Relaxed structures from a DFT study of a vacancy of Mo beside a vacancy of Se in free-standing monolayer 2H-MoSe2

They can include metastable forms and reference structures, such as a clean host or a free molecule. Learned potentials proposed many of the starting structures, and made any amorphous part.

A slab (Mo35Se71, charge +1, net moment 1 μB), relaxed in r2SCAN+rVV10:
106
Lattice="19.822 0 0 -9.911 17.1663 0 0 0 19" pbc="T T F"
Se 3.201 1.926 7.834
Se 6.586 1.906 7.791
Se 9.912 1.908 7.784
Se 13.241 1.905 7.8
Se -1.622 4.739 7.807
Se 1.615 4.749 7.795
Se 4.941 4.763 7.793
Se 8.254 4.766 7.776
Se 11.566 4.764 7.776
Se 14.882 4.757 7.798
Se -3.298 7.624 7.784
Se -0.001 7.607 7.814
Se 3.299 7.629 7.787
Se 6.605 7.632 7.779
Se 9.907 7.63 7.777
Se 13.213 7.628 7.774
Se -4.956 10.493 7.781
Se -1.648 10.489 7.786
Se 1.653 10.491 7.791
Se 4.958 10.497 7.797
Se 8.263 10.503 7.799
Se 11.55 10.501 7.787
Se -6.615 13.368 7.803
Se -3.306 13.358 7.789
Se 0.003 13.357 7.792
Se 3.313 13.361 7.805
Se 6.606 13.363 7.824
Se -4.967 16.221 7.809
Se -1.657 16.219 7.792
Se 1.664 16.22 7.797
Se 4.994 16.225 7.837
Se 16.629 1.907 7.865
Se 9.906 13.398 7.855
Se -8.322 16.28 7.92
Se 8.399 16.286 8.038
Mo 9.911 0.004 9.447
Mo 8.252 2.862 9.439
Mo 11.568 2.862 9.441
Mo 3.29 5.726 9.448
Mo 6.604 5.724 9.437
Mo 9.91 5.72 9.432
Mo 13.215 5.724 9.436
Mo -1.658 8.585 9.45
Mo 4.957 8.579 9.444
Mo 8.258 8.582 9.442
Mo 11.562 8.583 9.435
Mo 14.865 8.579 9.435
Mo -3.302 11.446 9.442
Mo 0 11.445 9.447
Mo 13.212 11.436 9.443
Mo -1.653 14.31 9.447
Mo 6.605 0.007 9.458
Mo 13.218 0.006 9.468
Mo 16.516 -0.002 9.549
Mo 4.939 2.859 9.455
Mo 14.884 2.86 9.469
Mo 1.646 2.951 9.542
Mo -3.293 5.727 9.452
Mo -0.001 5.689 9.48
Mo 1.656 8.584 9.452
Mo 3.301 11.445 9.454
Mo 6.608 11.438 9.467
Mo 9.911 11.45 9.469
Mo -8.225 14.293 9.521
Mo -4.954 14.303 9.458
Mo 1.652 14.311 9.454
Mo 4.956 14.306 9.484
Mo 8.219 14.285 9.524
Mo -6.615 17.159 9.481
Mo -1.648 2.946 9.561
Se 0.004 1.621 10.71
Se 3.296 1.903 11.139
Se 6.605 1.919 11.11
Se 9.909 1.916 11.097
Se 13.211 1.921 11.116
Se 4.958 4.773 11.099
Se 8.259 4.771 11.092
Se 11.561 4.772 11.093
Se 14.859 4.78 11.104
Se -3.313 7.641 11.105
Se -0.002 7.637 11.109
Se 3.309 7.635 11.108
Se 6.609 7.623 11.1
Se 9.913 7.622 11.092
Se 13.212 7.628 11.093
Se -4.952 10.482 11.096
Se -1.654 10.494 11.104
Se 1.647 10.492 11.11
Se 4.948 10.478 11.111
Se 8.26 10.473 11.116
Se 11.57 10.476 11.107
Se -6.562 13.308 11.133
Se -3.294 13.347 11.107
Se 3.287 13.346 11.121
Se -0.004 13.353 11.106
Se -8.253 16.151 11.13
Se -4.946 16.205 11.128
Se -1.649 16.217 11.108
Se 1.642 16.218 11.114
Se 16.516 1.92 11.174
Se -1.673 4.802 11.178
Se 1.672 4.795 11.17
Se 6.565 13.314 11.163
Se 9.91 13.337 11.161
Se 8.168 16.14 11.226
Se 4.917 16.202 11.161

A slab (Mo35Se71, charge +1, net moment 3 μB), relaxed in r2SCAN+rVV10:
106
Lattice="19.822 0 0 -9.911 17.1663 0 0 0 19" pbc="T T F"
Se 3.237 1.909 7.847
Se 6.595 1.908 7.819
Se 9.91 1.908 7.811
Se 13.227 1.907 7.823
Se -1.633 4.746 7.815
Se 1.63 4.753 7.809
Se 4.95 4.767 7.813
Se 8.257 4.768 7.804
Se 11.562 4.767 7.804
Se 14.87 4.764 7.815
Se -3.303 7.627 7.807
Se -0.001 7.608 7.829
Se 3.302 7.63 7.809
Se 6.608 7.635 7.805
Se 9.908 7.635 7.805
Se 13.21 7.633 7.802
Se -4.954 10.491 7.81
Se -1.649 10.485 7.812
Se 1.65 10.486 7.815
Se 4.954 10.493 7.818
Se 8.264 10.507 7.82
Se 11.551 10.506 7.814
Se -6.595 13.356 7.821
Se -3.298 13.352 7.818
Se 0.001 13.352 7.818
Se 3.301 13.353 7.826
Se 6.589 13.352 7.832
Se -4.945 16.21 7.828
Se -1.652 16.216 7.82
Se 1.655 16.216 7.822
Se 4.96 16.213 7.844
Se 16.586 1.9 7.861
Se 9.908 13.412 7.874
Se -8.272 16.247 7.923
Se 8.322 16.255 7.992
Mo 6.612 0.004 9.485
Mo 9.911 0.006 9.475
Mo 13.209 0.004 9.49
Mo -1.68 2.938 9.546
Mo 1.672 2.944 9.536
Mo 4.944 2.865 9.475
Mo 8.256 2.864 9.467
Mo 11.563 2.864 9.469
Mo 14.876 2.865 9.482
Mo -3.301 5.725 9.468
Mo -0.001 5.69 9.492
Mo 3.298 5.725 9.467
Mo 6.606 5.726 9.462
Mo 9.91 5.725 9.46
Mo 13.212 5.726 9.461
Mo -1.656 8.577 9.472
Mo 1.654 8.577 9.474
Mo 4.956 8.579 9.468
Mo 8.258 8.588 9.467
Mo 11.561 8.589 9.463
Mo 14.864 8.579 9.462
Mo -3.3 11.439 9.47
Mo -0.001 11.44 9.474
Mo 3.298 11.439 9.477
Mo 6.603 11.438 9.485
Mo 13.216 11.437 9.473
Mo 9.909 11.459 9.489
Mo -8.197 14.293 9.527
Mo -4.946 14.299 9.485
Mo -1.649 14.306 9.476
Mo 1.648 14.307 9.48
Mo 4.947 14.299 9.498
Mo 8.191 14.293 9.529
Mo -6.576 17.158 9.499
Mo 6.574 17.164 9.534
Se 0 1.638 10.687
Se 6.606 1.921 11.133
Se 9.909 1.917 11.128
Se 13.21 1.922 11.137
Se 4.958 4.776 11.124
Se 8.26 4.775 11.12
Se 11.559 4.776 11.121
Se 14.859 4.78 11.126
Se -3.313 7.633 11.128
Se -0.002 7.626 11.129
Se 3.309 7.63 11.13
Se 6.61 7.628 11.124
Se 9.911 7.629 11.12
Se 13.209 7.631 11.12
Se -4.951 10.479 11.126
Se -1.652 10.485 11.13
Se 1.647 10.484 11.133
Se 4.947 10.477 11.134
Se 8.26 10.484 11.138
Se 11.564 10.486 11.132
Se -3.289 13.341 11.135
Se -0.002 13.347 11.135
Se 3.285 13.341 11.143
Se -8.221 16.154 11.144
Se -1.645 16.215 11.137
Se 1.641 16.215 11.14
Se 3.303 1.897 11.162
Se 16.51 1.908 11.182
Se -1.678 4.787 11.181
Se 1.676 4.784 11.179
Se -6.558 13.311 11.161
Se 6.559 13.312 11.177
Se 9.91 13.365 11.162
Se 8.178 16.146 11.198
Se -4.931 16.2 11.157
Se 4.918 16.2 11.173

A slab (Mo35Se71, charge +1, net moment 1 μB), relaxed in r2SCAN+rVV10:
106
Lattice="19.822 0 0 -9.911 17.1663 0 0 0 19" pbc="T T F"
Se 6.572 1.922 7.848
Se 9.91 1.918 7.844
Se 13.249 1.922 7.848
Se -1.632 4.779 7.792
Se 1.629 4.779 7.792
Se 4.942 4.774 7.842
Se 8.253 4.769 7.843
Se 11.567 4.769 7.843
Se 14.878 4.774 7.842
Se -3.304 7.632 7.841
Se -0.001 7.635 7.847
Se 3.301 7.632 7.841
Se 6.606 7.627 7.84
Se 9.91 7.626 7.843
Se 13.214 7.628 7.84
Se -4.947 10.48 7.842
Se -1.649 10.494 7.84
Se 1.648 10.494 7.84
Se 4.945 10.48 7.842
Se 8.261 10.489 7.842
Se 11.559 10.489 7.842
Se -6.558 13.315 7.82
Se 6.556 13.315 7.821
Se -3.291 13.352 7.841
Se -0.001 13.358 7.841
Se 3.289 13.352 7.842
Se -4.945 16.208 7.831
Se -1.653 16.225 7.842
Se 1.652 16.225 7.842
Se 4.944 16.209 7.831
Se 3.183 1.922 7.881
Se 16.636 1.922 7.881
Se 9.91 13.387 7.868
Se -8.218 16.153 7.879
Se 8.218 16.154 7.88
Mo 6.599 0.005 9.5
Mo 9.91 0.011 9.5
Mo 13.221 0.005 9.5
Se -0.001 1.158 9.502
Mo 4.91 2.885 9.5
Mo 8.245 2.864 9.5
Mo 11.575 2.864 9.5
Mo 14.91 2.885 9.5
Mo -1.509 3.021 9.501
Mo 1.506 3.022 9.5
Mo -3.287 5.725 9.5
Mo -0.001 5.703 9.5
Mo 3.285 5.724 9.5
Mo 6.598 5.724 9.5
Mo 9.91 5.72 9.5
Mo 13.222 5.724 9.5
Mo -1.656 8.588 9.5
Mo 1.654 8.588 9.5
Mo 4.953 8.576 9.5
Mo 8.257 8.582 9.5
Mo 11.563 8.582 9.5
Mo 14.867 8.577 9.5
Mo -6.6 11.429 9.5
Mo -3.298 11.442 9.5
Mo -0.001 11.448 9.5
Mo 3.296 11.442 9.5
Mo 6.598 11.429 9.5
Mo 9.91 11.448 9.5
Mo -8.161 14.267 9.5
Mo -4.947 14.297 9.5
Mo -1.648 14.314 9.5
Mo 1.647 14.314 9.5
Mo 4.946 14.297 9.5
Mo 8.159 14.267 9.5
Mo -6.579 17.152 9.499
Mo 6.578 17.152 9.5
Se 3.184 1.922 11.119
Se 16.636 1.922 11.119
Se 9.91 13.387 11.133
Se -8.219 16.153 11.119
Se 8.216 16.153 11.121
Se 6.572 1.922 11.151
Se 9.91 1.918 11.156
Se 13.248 1.922 11.152
Se -1.632 4.779 11.208
Se 1.629 4.779 11.208
Se 4.942 4.773 11.158
Se 8.253 4.768 11.156
Se 11.566 4.768 11.157
Se 14.878 4.774 11.158
Se -3.304 7.632 11.16
Se -0.001 7.635 11.153
Se 3.301 7.632 11.159
Se 6.606 7.627 11.16
Se 9.91 7.626 11.157
Se 13.214 7.627 11.16
Se -4.947 10.48 11.158
Se -1.649 10.494 11.16
Se 1.647 10.494 11.16
Se 4.945 10.48 11.158
Se 8.261 10.489 11.158
Se 11.559 10.489 11.158
Se -6.558 13.315 11.179
Se 6.556 13.315 11.18
Se -3.291 13.352 11.158
Se -0.001 13.358 11.158
Se 3.289 13.352 11.158
Se -4.945 16.209 11.168
Se -1.653 16.225 11.157
Se 1.651 16.225 11.157
Se 4.944 16.209 11.169

A slab (Mo35Se71, charge +1, net moment 5 μB), relaxed in r2SCAN+rVV10:
106
Lattice="19.822 0 0 -9.911 17.1663 0 0 0 19" pbc="T T F"
Se 6.6 1.909 7.82
Se 9.911 1.91 7.81
Se 13.221 1.91 7.822
Se -1.639 4.772 7.807
Se 1.638 4.771 7.807
Se 4.951 4.77 7.818
Se 8.259 4.769 7.807
Se 11.563 4.769 7.808
Se 14.87 4.77 7.819
Se -3.305 7.636 7.814
Se -0.001 7.614 7.836
Se 3.304 7.636 7.813
Se 6.607 7.632 7.808
Se 9.911 7.633 7.808
Se 13.214 7.632 7.808
Se -4.953 10.49 7.816
Se -1.65 10.486 7.818
Se 1.649 10.487 7.817
Se 4.952 10.49 7.816
Se 8.257 10.494 7.821
Se 11.564 10.494 7.822
Se -6.589 13.346 7.82
Se -3.301 13.35 7.826
Se 3.3 13.35 7.827
Se 6.588 13.346 7.82
Se 0 13.35 7.818
Se 9.911 13.37 7.847
Se -4.941 16.204 7.823
Se -1.65 16.215 7.819
Se 1.65 16.215 7.82
Se 4.94 16.205 7.824
Se 3.245 1.901 7.862
Se 16.575 1.902 7.863
Se -8.319 16.269 8.059
Se 8.316 16.269 8.057
Mo 6.616 0.002 9.485
Mo 9.911 0.008 9.474
Mo 13.205 0.002 9.486
Mo 4.954 2.867 9.48
Mo 8.26 2.863 9.469
Mo 11.56 2.864 9.47
Mo 14.867 2.867 9.482
Mo -1.697 2.979 9.537
Mo 1.696 2.978 9.537
Mo -3.301 5.735 9.473
Mo -0.001 5.695 9.497
Mo 3.3 5.735 9.472
Mo 6.607 5.726 9.466
Mo 9.91 5.724 9.464
Mo 13.214 5.726 9.467
Mo -1.657 8.582 9.479
Mo 1.656 8.582 9.479
Mo 4.957 8.581 9.471
Mo 8.257 8.581 9.47
Mo 11.564 8.581 9.47
Mo 14.864 8.581 9.472
Mo -6.597 11.436 9.483
Mo -3.3 11.436 9.477
Mo 0 11.442 9.477
Mo 3.299 11.436 9.477
Mo 6.596 11.437 9.484
Mo 9.911 11.441 9.485
Mo -8.212 14.23 9.517
Mo 8.211 14.229 9.517
Mo -4.949 14.305 9.493
Mo -1.646 14.306 9.479
Mo 1.645 14.306 9.479
Mo 4.948 14.305 9.493
Mo -6.519 17.151 9.529
Mo 6.518 17.151 9.529
Se -0.001 1.616 10.539
Se 6.614 1.921 11.135
Se 9.91 1.916 11.13
Se 13.206 1.921 11.136
Se 4.962 4.779 11.128
Se 8.261 4.773 11.123
Se 11.559 4.774 11.124
Se 14.859 4.78 11.13
Se -3.313 7.638 11.137
Se 0 7.631 11.134
Se 3.312 7.637 11.136
Se 6.61 7.627 11.128
Se 9.91 7.626 11.125
Se 13.211 7.627 11.129
Se -4.948 10.479 11.137
Se -1.649 10.488 11.137
Se 1.648 10.487 11.137
Se 4.947 10.478 11.137
Se 8.256 10.477 11.135
Se 11.565 10.477 11.135
Se -3.288 13.341 11.138
Se -0.001 13.348 11.138
Se 3.287 13.341 11.138
Se -8.183 16.159 11.127
Se -1.64 16.215 11.137
Se 1.638 16.215 11.138
Se 8.184 16.16 11.125
Se 3.316 1.907 11.17
Se 16.505 1.907 11.172
Se -1.679 4.8 11.193
Se 1.679 4.799 11.192
Se -6.564 13.317 11.178
Se 6.563 13.317 11.179
Se 9.911 13.33 11.162
Se -4.898 16.192 11.181
Se 4.898 16.192 11.182

A slab (Mo35Se71, charge +1, net moment 1 μB), relaxed in HSE06:
106
Lattice="19.6876 0 0 -9.8438 17.05 0 0 0 19" pbc="T T F"
Se -1.613 4.748 7.795
Se 1.613 4.749 7.795
Se 4.909 4.741 7.847
Se 14.78 4.74 7.847
Se -3.278 7.577 7.848
Se 3.279 7.577 7.848
Se 6.562 7.575 7.846
Se 9.844 7.573 7.849
Se 13.126 7.574 7.846
Se -4.911 10.406 7.848
Se -1.637 10.423 7.846
Se 1.637 10.423 7.846
Se 4.911 10.406 7.848
Se 8.205 10.418 7.848
Se 11.483 10.417 7.848
Se -6.507 13.221 7.822
Se 6.506 13.221 7.822
Se -3.266 13.261 7.848
Se 0 13.268 7.847
Se 3.265 13.26 7.848
Se -4.91 16.096 7.837
Se -1.641 16.115 7.85
Se 1.641 16.115 7.849
Se 4.91 16.096 7.836
Se 3.16 1.912 7.892
Se 6.527 1.908 7.856
Se 9.844 1.905 7.851
Se 13.161 1.908 7.856
Se 16.529 1.911 7.894
Se 8.198 4.736 7.85
Se 11.49 4.735 7.85
Se 0 7.589 7.851
Se 9.844 13.298 7.878
Se -8.158 16.04 7.886
Se 8.162 16.04 7.891
Mo 6.553 0.004 9.5
Mo 9.844 0.012 9.5
Mo 13.134 0.003 9.5
Se 0 1.137 9.501
Mo 8.19 2.844 9.5
Mo 11.498 2.844 9.5
Mo 4.878 2.87 9.5
Mo 14.81 2.869 9.5
Mo -1.47 3.013 9.501
Mo 1.472 3.012 9.5
Mo -3.261 5.681 9.5
Mo 0 5.676 9.5
Mo 3.261 5.681 9.499
Mo 6.553 5.685 9.499
Mo 9.844 5.681 9.5
Mo 13.136 5.685 9.5
Mo -1.642 8.53 9.499
Mo 1.642 8.53 9.499
Mo 4.919 8.516 9.499
Mo 8.201 8.523 9.499
Mo 11.487 8.523 9.499
Mo 14.768 8.516 9.499
Mo -6.552 11.351 9.499
Mo -3.274 11.364 9.499
Mo 0 11.371 9.499
Mo 3.274 11.364 9.499
Mo 6.551 11.351 9.499
Mo 9.844 11.367 9.499
Mo -8.091 14.166 9.5
Mo -4.912 14.198 9.499
Mo -1.635 14.217 9.5
Mo 1.635 14.217 9.499
Mo 4.911 14.198 9.499
Mo 8.091 14.164 9.499
Mo -6.529 17.035 9.499
Mo 6.527 17.034 9.5
Se 3.16 1.911 11.107
Se 6.527 1.908 11.144
Se 9.844 1.905 11.149
Se 13.161 1.908 11.144
Se 16.529 1.911 11.107
Se 8.198 4.736 11.149
Se 11.49 4.736 11.149
Se 0 7.589 11.148
Se 9.844 7.574 11.149
Se 8.205 10.418 11.149
Se 11.482 10.418 11.15
Se 9.843 13.297 11.12
Se -8.163 16.04 11.109
Se 8.157 16.039 11.112
Se 1.641 16.115 11.15
Se -1.613 4.749 11.205
Se 1.613 4.749 11.205
Se 4.909 4.741 11.152
Se 14.78 4.741 11.152
Se -3.278 7.578 11.151
Se 3.279 7.577 11.151
Se 6.562 7.575 11.152
Se 13.126 7.575 11.152
Se -4.911 10.406 11.15
Se -1.637 10.423 11.152
Se 1.637 10.423 11.152
Se 4.911 10.406 11.15
Se -6.507 13.221 11.176
Se 6.506 13.221 11.176
Se -3.266 13.26 11.151
Se 0 13.268 11.152
Se 3.266 13.26 11.151
Se -4.911 16.096 11.163
Se -1.641 16.115 11.15
Se 4.909 16.095 11.163

A slab (Mo35Se71, charge +1, net moment 1 μB), relaxed in HSE06:
106
Lattice="19.6876 0 0 -9.8438 17.05 0 0 0 19" pbc="T T F"
Se 6.543 1.892 7.816
Se 9.845 1.894 7.807
Se 13.15 1.892 7.824
Se -1.609 4.711 7.825
Se 1.604 4.72 7.816
Se 4.908 4.729 7.814
Se 8.198 4.732 7.799
Se 11.488 4.73 7.799
Se 14.781 4.724 7.818
Se -3.275 7.571 7.804
Se 0 7.559 7.83
Se 3.277 7.575 7.808
Se 6.562 7.578 7.799
Se 9.841 7.577 7.797
Se 13.124 7.575 7.794
Se -4.92 10.419 7.8
Se -1.636 10.417 7.805
Se 1.642 10.419 7.809
Se 4.924 10.423 7.814
Se 8.207 10.431 7.818
Se 11.473 10.429 7.805
Se -6.565 13.275 7.818
Se -3.279 13.265 7.808
Se 0.003 13.266 7.811
Se 3.287 13.268 7.824
Se 6.555 13.268 7.835
Se -4.92 16.103 7.826
Se -1.643 16.109 7.814
Se 1.65 16.109 7.818
Se 4.945 16.108 7.847
Se 3.186 1.911 7.86
Se 16.509 1.896 7.887
Se 9.839 13.31 7.875
Se -8.25 16.162 7.933
Se 8.319 16.167 8.04
Mo 9.843 5.681 9.447
Mo 11.484 8.525 9.448
Mo 14.764 8.52 9.447
Mo 6.562 0.003 9.474
Mo 9.844 0.004 9.463
Mo 13.127 0.001 9.482
Mo 4.908 2.841 9.472
Mo 8.197 2.841 9.456
Mo 11.489 2.841 9.458
Mo 14.781 2.843 9.484
Mo -3.271 5.687 9.466
Mo -0.001 5.66 9.493
Mo 3.269 5.686 9.463
Mo 6.559 5.684 9.451
Mo 13.127 5.684 9.45
Mo -1.646 8.527 9.461
Mo 1.645 8.527 9.464
Mo 4.924 8.52 9.456
Mo 8.202 8.524 9.454
Mo -3.278 11.366 9.453
Mo 0.001 11.367 9.459
Mo 3.279 11.365 9.465
Mo 6.561 11.362 9.476
Mo 9.846 11.371 9.479
Mo 13.125 11.359 9.455
Mo -8.155 14.195 9.531
Mo -4.916 14.202 9.471
Mo -1.639 14.211 9.461
Mo 1.639 14.213 9.467
Mo 4.921 14.206 9.492
Mo 8.152 14.181 9.531
Mo -6.556 17.031 9.486
Mo 6.544 17.038 9.546
Mo -1.628 2.936 9.579
Mo 1.63 2.943 9.565
Se 0.007 1.652 10.79
Se 3.277 1.877 11.144
Se 6.562 1.903 11.119
Se 9.842 1.902 11.108
Se 13.121 1.906 11.123
Se 4.925 4.74 11.109
Se 8.204 4.739 11.101
Se 11.483 4.74 11.101
Se 14.759 4.748 11.113
Se -3.291 7.589 11.11
Se -0.002 7.591 11.115
Se 3.288 7.585 11.112
Se 6.565 7.573 11.105
Se 9.846 7.572 11.099
Se 13.123 7.577 11.099
Se -4.917 10.409 11.1
Se -1.641 10.422 11.109
Se 1.637 10.42 11.114
Se 4.914 10.406 11.115
Se 8.204 10.404 11.119
Se 11.492 10.406 11.111
Se -6.512 13.213 11.14
Se -3.269 13.253 11.113
Se -0.003 13.26 11.113
Se 3.264 13.252 11.124
Se -8.183 16.034 11.137
Se -4.908 16.088 11.136
Se -1.635 16.104 11.117
Se 1.63 16.105 11.122
Se 16.402 1.895 11.174
Se -1.663 4.779 11.187
Se 1.663 4.776 11.183
Se 6.517 13.22 11.167
Se 9.843 13.25 11.16
Se 8.118 16.033 11.206
Se 4.882 16.086 11.166

A slab (Mo35Se71, charge +1, net moment 3 μB), relaxed in HSE06:
106
Lattice="19.6876 0 0 -9.8438 17.05 0 0 0 19" pbc="T T F"
Se 6.55 1.894 7.839
Se 9.843 1.895 7.827
Se 13.137 1.894 7.838
Se -1.62 4.719 7.828
Se 1.62 4.72 7.827
Se 4.917 4.732 7.83
Se 8.202 4.734 7.82
Se 11.484 4.734 7.819
Se 14.771 4.733 7.828
Se -3.279 7.576 7.821
Se 0 7.559 7.841
Se 3.28 7.576 7.822
Se 6.565 7.58 7.817
Se 9.843 7.582 7.818
Se 13.122 7.581 7.816
Se -4.92 10.42 7.825
Se -1.637 10.415 7.825
Se 1.639 10.415 7.826
Se 4.921 10.42 7.827
Se 8.211 10.435 7.831
Se 11.476 10.435 7.83
Se -6.547 13.266 7.837
Se -3.275 13.261 7.834
Se 0.001 13.262 7.831
Se 3.276 13.262 7.835
Se 6.547 13.264 7.838
Se -4.907 16.097 7.845
Se -1.64 16.107 7.836
Se 1.641 16.107 7.836
Se 4.912 16.098 7.845
Se 3.218 1.894 7.871
Se 16.471 1.893 7.873
Se 9.844 13.32 7.889
Se -8.225 16.142 7.959
Se 8.239 16.145 7.978
Mo 6.569 0.001 9.497
Mo 9.844 0.005 9.484
Mo 13.12 0 9.496
Mo 4.913 2.847 9.489
Mo 8.202 2.844 9.478
Mo 11.485 2.844 9.477
Mo 14.775 2.848 9.489
Mo -3.278 5.687 9.475
Mo 0 5.658 9.499
Mo 3.277 5.687 9.476
Mo 6.563 5.687 9.47
Mo 9.844 5.686 9.468
Mo 13.125 5.687 9.469
Mo -1.644 8.521 9.478
Mo 1.644 8.521 9.478
Mo 4.924 8.522 9.471
Mo 8.204 8.529 9.472
Mo 11.484 8.53 9.471
Mo 14.764 8.522 9.47
Mo -6.558 11.361 9.482
Mo -3.276 11.361 9.478
Mo 0.001 11.363 9.479
Mo 3.277 11.361 9.479
Mo 6.558 11.362 9.485
Mo 9.844 11.379 9.496
Mo -8.136 14.192 9.537
Mo -4.91 14.201 9.496
Mo -1.635 14.209 9.485
Mo 1.636 14.209 9.485
Mo 4.912 14.201 9.498
Mo 8.135 14.19 9.536
Mo -6.521 17.035 9.513
Mo 6.52 17.038 9.519
Mo -1.656 2.926 9.558
Mo 1.654 2.927 9.557
Se -0.001 1.656 10.762
Se 6.564 1.907 11.137
Se 9.844 1.904 11.131
Se 13.122 1.907 11.136
Se 4.926 4.746 11.127
Se 8.205 4.743 11.122
Se 11.482 4.743 11.121
Se 14.76 4.747 11.126
Se -3.289 7.582 11.127
Se 0 7.579 11.129
Se 3.289 7.582 11.128
Se 6.566 7.578 11.122
Se 9.844 7.578 11.12
Se 13.122 7.578 11.121
Se -4.915 10.407 11.127
Se -1.638 10.414 11.13
Se 1.638 10.414 11.131
Se 4.915 10.407 11.129
Se 8.202 10.413 11.133
Se 11.487 10.413 11.132
Se -3.264 13.249 11.138
Se 3.264 13.249 11.138
Se 0 13.255 11.134
Se -1.63 16.103 11.141
Se 1.631 16.103 11.14
Se 3.287 1.881 11.167
Se 16.398 1.884 11.17
Se -1.668 4.762 11.184
Se 1.667 4.762 11.184
Se -6.51 13.218 11.168
Se 6.511 13.219 11.172
Se 9.844 13.27 11.163
Se -8.15 16.042 11.157
Se 8.139 16.042 11.167
Se -4.89 16.086 11.165
Se 4.888 16.086 11.167

A slab (Mo35Se71, charge +1, net moment 1 μB), relaxed in HSE06:
106
Lattice="19.6876 0 0 -9.8438 17.05 0 0 0 19" pbc="T T F"
Se 6.548 1.895 7.834
Se 9.843 1.896 7.823
Se 13.139 1.895 7.835
Se -1.62 4.725 7.823
Se 1.621 4.726 7.821
Se 4.915 4.733 7.826
Se 8.202 4.734 7.817
Se 11.485 4.734 7.816
Se 14.772 4.732 7.826
Se -3.279 7.577 7.817
Se 0.001 7.562 7.837
Se 3.281 7.577 7.818
Se 6.566 7.58 7.814
Se 9.843 7.582 7.816
Se 13.121 7.58 7.813
Se -4.92 10.419 7.82
Se -1.637 10.416 7.82
Se 1.639 10.416 7.821
Se 4.921 10.419 7.823
Se 8.213 10.436 7.83
Se 11.474 10.436 7.827
Se -6.546 13.263 7.831
Se -3.274 13.261 7.829
Se 0.001 13.262 7.825
Se 3.276 13.261 7.832
Se 6.542 13.26 7.834
Se -4.906 16.094 7.839
Se -1.64 16.107 7.831
Se 1.641 16.107 7.831
Se 4.912 16.095 7.843
Se 3.208 1.894 7.872
Se 16.479 1.891 7.876
Se 9.843 13.329 7.898
Se -8.233 16.139 7.969
Se 8.25 16.142 7.996
Mo 6.568 0 9.49
Mo 9.844 0.006 9.479
Mo 13.12 0 9.491
Mo 4.91 2.848 9.485
Mo 8.201 2.843 9.473
Mo 11.485 2.844 9.474
Mo 14.777 2.849 9.487
Mo -3.277 5.688 9.473
Mo 0 5.663 9.496
Mo 3.277 5.689 9.474
Mo 6.562 5.686 9.467
Mo 9.844 5.685 9.465
Mo 13.125 5.686 9.466
Mo -1.644 8.524 9.474
Mo 1.645 8.523 9.474
Mo 4.924 8.521 9.468
Mo 8.204 8.53 9.469
Mo 11.484 8.53 9.468
Mo 14.764 8.521 9.466
Mo -6.557 11.36 9.478
Mo -3.275 11.361 9.473
Mo 0.001 11.363 9.474
Mo 3.275 11.361 9.475
Mo 6.558 11.361 9.482
Mo 9.844 11.379 9.495
Mo -8.12 14.19 9.54
Mo -4.909 14.198 9.492
Mo -1.635 14.209 9.479
Mo 1.635 14.209 9.48
Mo 4.91 14.198 9.497
Mo 8.117 14.186 9.54
Mo -6.519 17.03 9.509
Mo 6.514 17.031 9.521
Mo -1.651 2.943 9.561
Mo 1.649 2.945 9.558
Se 0 1.664 10.762
Se 6.562 1.906 11.132
Se 9.843 1.903 11.127
Se 13.123 1.907 11.133
Se 4.926 4.745 11.124
Se 8.205 4.742 11.119
Se 11.483 4.742 11.118
Se 14.761 4.747 11.125
Se -3.289 7.585 11.123
Se 0 7.584 11.125
Se 3.289 7.584 11.124
Se 6.566 7.578 11.119
Se 9.844 7.577 11.117
Se 13.122 7.578 11.118
Se -4.914 10.406 11.122
Se -1.638 10.416 11.126
Se 1.637 10.415 11.127
Se 4.913 10.405 11.125
Se 8.203 10.414 11.132
Se 11.487 10.414 11.13
Se -3.261 13.248 11.133
Se 3.26 13.248 11.135
Se 0 13.256 11.13
Se -1.631 16.103 11.135
Se 1.629 16.103 11.136
Se 3.283 1.878 11.16
Se 16.401 1.881 11.166
Se -1.666 4.773 11.187
Se 1.666 4.772 11.187
Se -6.501 13.211 11.169
Se 6.501 13.211 11.175
Se 9.843 13.277 11.16
Se -8.137 16.029 11.163
Se 8.117 16.024 11.181
Se -4.89 16.083 11.161
Se 4.882 16.082 11.167
